Relaxed crystal structures

Cu3InO6 (Cmmm), relaxed in r2SCAN+U:
{"group": "Cmmm", "cell": {"a": 6.867, "b": 9.637, "c": 3.145}, "sites": [["Cu", "2a", 0, 0, 0], ["Cu", "4f", 0.25, 0.25, 0.5], ["In", "2b", 0.5, 0, 0], ["O", "4j", 0, 0.3479, 0.5], ["O", "8p", 0.1947, 0.1273, 0]]}

CuCr2O4 (I41/amd), relaxed in r2SCANh:
{"group": "I4_1/amd", "origin": 2, "cell": {"a": 6.029, "c": 7.698}, "sites": [["Cu", "4a", 0, 0.75, 0.125], ["Cr", "8d", 0, 0, 0.5], ["O", "16h", 0, 0.0361, 0.2444]]}
